Relaxed surfaces of CuTi2S4 (Fd-3m)

Miller indices refer to the conventional cell with roughly a = 10.0 Å. A slab's termination, or an adsorbate's site, needn't be the most stable one. Unless it was free, the lattice is the bulk crystal's, which may come from another functional.

A (100) slab (8 Cu, 32 S and 16 Ti atoms), relaxed in RPBE with the first 26 atoms held:
56
Lattice="7.161 0 0 0 14.322 0 0 0 24.8272" pbc="T T F"
Ti 0 0 11.148
S 1.712 1.79 11.093
S 5.449 1.79 11.093
Ti 0 3.58 11.148
Ti 0 7.161 11.148
S 1.712 8.951 11.093
S 5.449 8.951 11.093
Ti 0 10.741 11.148
S 1.712 5.371 11.203
S 5.449 5.371 11.203
S 1.712 12.532 11.203
S 5.449 12.532 11.203
Cu 3.58 1.79 12.414
Cu 3.58 8.951 12.414
S 0 3.658 13.624
S 0 7.083 13.624
S 0 10.819 13.624
S 0 14.244 13.624
S 3.58 3.658 13.735
Ti 1.79 5.371 13.679
Ti 5.371 5.371 13.679
S 3.58 7.083 13.735
S 3.58 10.819 13.735
Ti 1.79 12.532 13.679
Ti 5.371 12.532 13.679
S 3.58 14.244 13.735
S 3.58 3.486 8.341
S 3.58 7.256 8.341
S 3.58 0.197 8.434
S 3.58 10.544 8.434
S 0 0.289 8.454
S 0 10.452 8.454
S 0 3.464 8.646
S 0 7.278 8.646
Ti 1.885 1.872 8.808
Ti 5.276 1.872 8.808
Ti 1.885 8.87 8.808
Ti 5.276 8.87 8.808
Cu 0 12.532 9.069
Cu 3.58 5.371 9.701
Cu 3.58 12.532 9.658
Cu 0 1.814 15.137
Cu 0 8.928 15.137
Cu 0 12.532 15.76
Ti 3.58 0.239 16.024
Ti 3.58 3.623 16.016
Ti 3.58 7.119 16.016
Ti 3.58 10.503 16.024
S 1.902 5.371 16.208
S 5.259 5.371 16.208
S 2.085 12.532 16.34
S 5.076 12.532 16.34
S 1.928 1.844 16.437
S 5.233 1.844 16.437
S 1.928 8.898 16.437
S 5.233 8.898 16.437

A (100) slab (8 Cu, 32 S and 16 Ti atoms), relaxed in RPBE with the first 29 atoms held:
56
Lattice="7.161 0 0 0 14.322 0 0 0 24.8272" pbc="T T F"
S 3.58 3.485 7.091
S 3.58 7.256 7.091
S 3.58 0.197 7.184
S 0 0.289 7.205
S 0 10.453 7.205
S 3.58 10.545 7.184
S 0 3.464 7.396
S 0 7.278 7.396
Ti 1.884 1.871 7.558
Ti 5.277 1.871 7.558
Ti 1.884 8.87 7.558
Ti 5.277 8.87 7.558
Cu 0 12.532 7.822
Cu 3.58 12.532 8.408
Cu 3.58 5.371 8.451
S 1.712 1.79 9.843
S 5.449 1.79 9.843
S 1.712 8.951 9.843
S 5.449 8.951 9.843
Ti 0 0 9.898
Ti 0 3.58 9.898
Ti 0 7.161 9.898
Ti 0 10.741 9.898
S 1.712 5.371 9.953
S 5.449 5.371 9.953
S 1.712 12.532 9.953
S 5.449 12.532 9.953
Cu 3.58 1.79 11.164
Cu 3.58 8.951 11.164
S 3.58 3.717 12.314
S 3.58 7.024 12.314
S 3.58 10.867 12.333
S 3.58 14.197 12.333
S 0 0.005 12.39
S 0 3.599 12.397
Ti 1.649 5.371 12.387
Ti 5.512 5.371 12.387
S 0 7.142 12.397
S 0 10.737 12.39
Ti 1.652 12.532 12.375
Ti 5.509 12.532 12.375
Cu 0 1.81 13.938
Cu 0 8.932 13.938
Ti 3.58 0.218 14.618
Ti 3.58 3.615 14.6
Ti 3.58 7.127 14.6
Ti 3.58 10.524 14.618
Cu 0 12.532 14.603
S 1.921 5.371 14.885
S 5.24 5.371 14.885
S 2.102 12.532 15.023
S 5.059 12.532 15.023
S 1.96 1.846 15.133
S 5.201 1.846 15.133
S 1.96 8.896 15.133
S 5.201 8.896 15.133

A (100) slab (8 Cu, 32 S and 16 Ti atoms), relaxed in RPBE with the first 29 atoms held:
56
Lattice="7.161 0 0 0 14.322 0 0 0 24.8272" pbc="T T F"
S 1.928 1.844 7.14
S 5.233 1.844 7.14
S 1.928 8.898 7.14
S 5.233 8.898 7.14
S 2.085 12.532 7.238
S 5.076 12.532 7.238
S 1.902 5.371 7.369
S 5.259 5.371 7.369
Ti 3.58 0.239 7.553
Ti 3.58 3.623 7.561
Ti 3.58 7.119 7.561
Ti 3.58 10.503 7.553
Cu 0 12.532 7.821
Cu 0 1.814 8.44
Cu 0 8.928 8.44
S 3.58 3.658 9.843
S 3.58 7.083 9.843
S 3.58 10.819 9.843
S 3.58 14.244 9.843
Ti 1.79 5.371 9.898
Ti 5.371 5.371 9.898
Ti 1.79 12.532 9.898
Ti 5.371 12.532 9.898
S 0 3.658 9.953
S 0 7.083 9.953
S 0 10.819 9.953
S 0 14.244 9.953
Cu 3.58 1.79 11.164
Cu 3.58 8.951 11.164
S 1.658 1.793 12.319
S 5.503 1.793 12.319
S 1.658 8.948 12.319
S 5.503 8.948 12.319
Ti 0 3.724 12.392
S 1.778 5.371 12.386
S 5.383 5.371 12.386
Ti 0 7.017 12.392
Ti 0 10.879 12.377
S 1.795 12.532 12.398
S 5.366 12.532 12.398
Ti 0 14.185 12.377
Cu 3.58 5.371 13.914
Cu 3.58 12.532 13.974
Ti 1.88 1.875 14.603
Ti 5.281 1.875 14.603
Ti 1.88 8.866 14.603
Ti 5.281 8.866 14.603
Cu 0 12.532 14.604
S 0 3.457 14.865
S 0 7.285 14.865
S 0 0.316 15.047
S 0 10.425 15.047
S 3.58 0.227 15.087
S 3.58 10.515 15.087
S 3.58 3.457 15.176
S 3.58 7.284 15.176

A (100) slab with H added as an adsorbate (8 Cu, 1 H, 32 S and 16 Ti atoms), relaxed in RPBE with the first 29 atoms held:
57
Lattice="7.161 0 0 0 14.322 0 0 0 24.8272" pbc="T T F"
S 1.928 1.844 7.14
S 5.233 1.844 7.14
S 1.928 8.898 7.14
S 5.233 8.898 7.14
S 2.085 12.532 7.238
S 5.076 12.532 7.238
S 1.902 5.371 7.369
S 5.259 5.371 7.369
Ti 3.58 0.239 7.553
Ti 3.58 3.623 7.561
Ti 3.58 7.119 7.561
Ti 3.58 10.503 7.553
Cu 0 12.532 7.821
Cu 0 1.814 8.44
Cu 0 8.928 8.44
S 3.58 3.658 9.843
S 3.58 7.083 9.843
S 3.58 10.819 9.843
S 3.58 14.244 9.843
Ti 1.79 5.371 9.898
Ti 5.371 5.371 9.898
Ti 1.79 12.532 9.898
Ti 5.371 12.532 9.898
S 0 3.658 9.953
S 0 7.083 9.953
S 0 10.819 9.953
S 0 14.244 9.953
Cu 3.58 1.79 11.164
Cu 3.58 8.951 11.164
S 1.659 1.805 12.324
S 5.502 1.805 12.324
S 1.659 8.951 12.325
S 5.502 8.951 12.325
Ti 0 3.741 12.36
S 1.79 5.381 12.384
S 5.371 5.381 12.384
Ti 0 7.008 12.39
Ti 0 10.881 12.38
S 1.799 12.534 12.398
S 5.362 12.534 12.398
Ti 0 14.193 12.358
Cu 3.58 5.319 13.945
Cu 3.58 12.381 13.924
Ti 1.732 1.997 14.596
Ti 5.429 1.997 14.596
Ti 1.871 8.862 14.608
Ti 5.29 8.862 14.608
Cu 0 12.57 14.576
S 0 3.607 14.877
S 0 7.292 14.883
S 3.58 0.156 15.001
S 0 10.452 15.04
S 0 0.349 15.118
S 3.58 3.401 15.237
S 3.58 7.275 15.155
S 3.58 10.489 15.185
H 3.58 14.271 16.34

A (100) slab with H added as an adsorbate (8 Cu, 1 H, 32 S and 16 Ti atoms), relaxed in RPBE with the first 29 atoms held:
57
Lattice="7.161 0 0 0 14.322 0 0 0 24.8272" pbc="T T F"
S 3.58 3.485 7.091
S 3.58 7.256 7.091
S 3.58 0.197 7.184
S 0 0.289 7.205
S 0 10.453 7.205
S 3.58 10.545 7.184
S 0 3.464 7.396
S 0 7.278 7.396
Ti 1.884 1.871 7.558
Ti 5.277 1.871 7.558
Ti 1.884 8.87 7.558
Ti 5.277 8.87 7.558
Cu 0 12.532 7.822
Cu 3.58 12.532 8.408
Cu 3.58 5.371 8.451
S 1.712 1.79 9.843
S 5.449 1.79 9.843
S 1.712 8.951 9.843
S 5.449 8.951 9.843
Ti 0 0 9.898
Ti 0 3.58 9.898
Ti 0 7.161 9.898
Ti 0 10.741 9.898
S 1.712 5.371 9.953
S 5.449 5.371 9.953
S 1.712 12.532 9.953
S 5.449 12.532 9.953
Cu 3.58 1.79 11.164
Cu 3.58 8.951 11.164
S 3.573 3.715 12.324
S 3.586 7.028 12.311
S 3.584 10.861 12.34
Ti 5.505 12.531 12.349
S 3.564 14.183 12.315
S 0.001 0.012 12.39
S 0.011 3.592 12.402
Ti 1.648 5.383 12.372
Ti 5.515 5.37 12.382
S 7.152 7.144 12.399
S 7.147 10.723 12.382
Ti 1.643 12.519 12.367
Cu 0.235 1.794 13.93
Cu -0.001 8.928 13.927
Cu 7.109 12.534 14.535
Ti 3.45 0.031 14.591
Ti 3.495 3.759 14.597
Ti 3.58 7.16 14.596
Ti 3.593 10.511 14.625
S 1.867 5.427 14.891
S 5.219 5.374 14.916
S 5.298 1.812 15.005
S 2.033 12.471 15.04
S 1.953 8.905 15.132
S 5.214 8.893 15.141
S 5.034 12.533 15.09
S 2.071 1.845 15.291
H 5.487 1.772 16.347

A (100) slab with H added as an adsorbate (8 Cu, 1 H, 32 S and 16 Ti atoms), relaxed in RPBE with the first 29 atoms held:
57
Lattice="7.161 0 0 0 14.322 0 0 0 24.8272" pbc="T T F"
S 1.928 1.844 7.14
S 5.233 1.844 7.14
S 1.928 8.898 7.14
S 5.233 8.898 7.14
S 2.085 12.532 7.238
S 5.076 12.532 7.238
S 1.902 5.371 7.369
S 5.259 5.371 7.369
Ti 3.58 0.239 7.553
Ti 3.58 3.623 7.561
Ti 3.58 7.119 7.561
Ti 3.58 10.503 7.553
Cu 0 12.532 7.821
Cu 0 1.814 8.44
Cu 0 8.928 8.44
S 3.58 3.658 9.843
S 3.58 7.083 9.843
S 3.58 10.819 9.843
S 3.58 14.244 9.843
Ti 1.79 5.371 9.898
Ti 5.371 5.371 9.898
Ti 1.79 12.532 9.898
Ti 5.371 12.532 9.898
S 0 3.658 9.953
S 0 7.083 9.953
S 0 10.819 9.953
S 0 14.244 9.953
Cu 3.58 1.79 11.164
Cu 3.58 8.951 11.164
S 1.668 1.805 12.343
S 5.493 1.805 12.343
Ti 0 3.732 12.316
S 1.659 8.948 12.327
S 5.502 8.948 12.327
S 1.777 5.365 12.398
S 5.384 5.365 12.398
Ti 0 7.008 12.382
Ti 0 10.884 12.381
S 1.787 12.54 12.398
S 5.374 12.54 12.398
Ti 0 14.211 12.377
Cu 3.58 5.411 13.906
Cu 3.58 12.447 13.929
Ti 2.003 1.814 14.631
Ti 5.158 1.814 14.631
Ti 1.876 8.878 14.61
Ti 5.285 8.878 14.61
Cu 0 12.578 14.593
S 0 7.282 14.892
S 0 3.393 14.979
S 0 10.456 15.036
S 3.58 0.13 15.086
S 0 0.378 15.057
S 3.58 10.507 15.136
S 3.58 3.483 15.178
S 3.58 7.297 15.193
H 0 4.724 15.3
